Relaxed point defects in Hg3SeS2 (Cc)

Each is one defect in a periodic cell, named by the atoms that it adds and removes. Nearby atoms may have rearranged, and its site needn't be the most stable one. Unless it was free, the lattice is the bulk crystal's, which may come from another functional.

One interstitial H atom (HHg24S16Se8, charge +1), loosely relaxed in HSE06:
49
Lattice="-6.1089 -6.3432 6.8853 -6.1089 6.3432 6.8853 -8.5297 -6.3432 -6.9116" pbc="T T T"
Hg -9.786 -7.398 -3.525
Hg -9.992 -3.257 -3.513
S -7.291 -3.169 -3.025
S -10.957 -5.345 -2.574
Hg -14.619 -11.622 -0.03
Hg -10.901 -9.437 0.025
Hg -11.054 -5.275 -0.024
Hg -14.57 -3.092 -0.028
Hg -10.945 -1.184 0.038
Hg -14.543 -7.478 0.085
Hg -3.587 -1.054 0.118
Hg -7.162 -3.051 0.636
Se -8.49 -5.267 0.805
S -12.118 -7.389 0.887
S -12.166 -3.204 0.885
S -4.725 -3.202 0.911
S -8.509 -1.012 0.884
S -1.142 -1.043 0.858
H -13.388 -9.511 2.525
Hg -8.422 3.096 3.389
Hg -12.096 -7.224 3.487
Hg -8.49 -5.252 3.472
Hg -15.774 -5.184 3.45
Hg -4.712 -3.27 3.525
Hg -12.117 -3.213 3.462
Hg -8.566 -1.003 3.492
Hg -12.031 0.918 3.514
Hg -4.883 1.092 3.573
Se -17.025 -7.365 4.295
S -13.378 -5.25 4.329
S -6.06 -5.267 4.313
S -9.694 -3.153 4.269
S -16.973 -3.141 4.338
Se -13.419 -1.11 4.348
Se -6.05 -1.129 4.334
S -6.043 3.204 4.323
Se -9.651 -7.454 4.351
S -9.672 1.1 4.359
Hg -9.682 -3.115 6.809
Hg -13.404 -5.278 6.889
Hg -9.775 0.975 6.923
Hg -13.301 -1.137 7.006
Se -18.217 -5.292 7.727
S -14.586 -3.192 7.739
S -7.291 -3.201 7.738
Se -7.255 1.078 7.739
Se -10.927 -5.231 7.794
S -10.902 -1.097 7.793
Hg -11.021 -1.026 10.377

One interstitial H atom (HHg24S16Se8, atomic moments summing to 0.7 μB), loosely relaxed in HSE06:
49
Lattice="-6.1089 -6.3432 6.8853 -6.1089 6.3432 6.8853 -8.5297 -6.3432 -6.9116" pbc="T T T"
Hg -9.786 -7.396 -3.522
Hg -9.969 -3.258 -3.499
S -7.291 -3.165 -3.05
S -10.956 -5.343 -2.574
Hg -14.623 -11.621 -0.027
Hg -10.902 -9.436 0.02
Hg -11.045 -5.273 -0.023
Hg -14.565 -3.089 -0.027
Hg -10.945 -1.18 0.042
Hg -14.548 -7.484 0.084
Hg -3.587 -1.064 0.11
Hg -7.172 -3.056 0.649
Se -8.49 -5.275 0.817
S -12.121 -7.385 0.882
S -12.166 -3.205 0.888
S -4.734 -3.204 0.915
S -8.508 -1.007 0.887
S -1.145 -1.039 0.863
H -13.375 -9.52 2.484
Hg -8.427 3.092 3.392
Hg -12.097 -7.216 3.471
Hg -15.775 -5.185 3.458
Hg -8.486 -5.241 3.485
Hg -4.723 -3.267 3.524
Hg -12.114 -3.219 3.463
Hg -8.557 -1.01 3.49
Hg -12.031 0.916 3.511
Hg -4.879 1.102 3.566
Se -17.026 -7.368 4.296
Se -9.656 -7.442 4.341
S -13.376 -5.259 4.333
S -6.058 -5.274 4.317
S -16.986 -3.139 4.336
S -9.7 -3.148 4.28
Se -13.413 -1.104 4.342
Se -6.046 -1.117 4.332
S -6.048 3.207 4.327
S -9.676 1.086 4.357
Hg -9.683 -3.11 6.821
Hg -13.403 -5.277 6.892
Hg -9.766 0.979 6.923
Hg -13.305 -1.142 7
Se -18.222 -5.291 7.731
S -14.592 -3.195 7.748
S -7.293 -3.204 7.747
Se -7.249 1.074 7.744
Se -10.925 -5.242 7.788
S -10.907 -1.087 7.792
Hg -11.021 -1.028 10.373

One interstitial H atom (HHg24S16Se8, charge -1), loosely relaxed in HSE06:
49
Lattice="-6.1089 -6.3432 6.8853 -6.1089 6.3432 6.8853 -8.5297 -6.3432 -6.9116" pbc="T T T"
Hg -9.858 -7.383 -3.517
Hg -9.584 -3.316 -3.497
S -7.134 -3.349 -2.665
S -10.933 -5.273 -2.585
Hg -10.872 -9.382 -0.075
Hg -7.225 -3.137 -0.076
Hg -14.576 -7.462 0.035
Hg -11.028 -5.227 -0.009
Hg -14.561 -3.104 0.004
Hg -3.635 -1.124 0.067
Hg -10.972 -1.016 0.119
S -12.137 -7.368 0.839
Se -8.511 -5.264 0.842
S -8.479 -1.099 0.836
S -1.195 -1.035 0.845
S -4.851 -3.177 0.902
S -12.151 -3.147 0.899
H -11.139 -0.458 2.821
Hg -12.211 -7.49 3.408
Hg -8.611 -0.931 3.407
Hg -12.017 0.94 3.426
Hg -8.587 -5.1 3.475
Hg -4.84 -3.29 3.503
Hg -12.187 -3.101 3.478
Hg -4.848 1.121 3.546
Hg -15.681 -5.191 3.589
Hg -8.354 3.186 3.56
S -6.119 -5.338 4.207
S -17.054 -3.172 4.243
Se -16.875 -7.455 4.309
Se -9.701 -7.364 4.301
S -13.264 -5.338 4.324
S -9.74 -3.058 4.336
Se -6.053 -1.088 4.303
S -5.933 3.26 4.358
Se -13.59 -1.163 4.474
S -9.437 1.163 4.51
Hg -6.226 -5.272 6.76
Hg -13.456 -5.317 6.877
Hg -9.738 -3.059 6.897
Hg -9.74 1.084 6.996
Hg -13.413 -1.202 7.102
Se -18.37 -5.153 7.47
S -7.31 -3.186 7.74
Se -10.94 -5.247 7.772
S -10.949 -1.017 7.797
Se -7.211 1.078 7.842
S -14.637 -3.275 7.852
Hg -10.818 -1.009 10.369
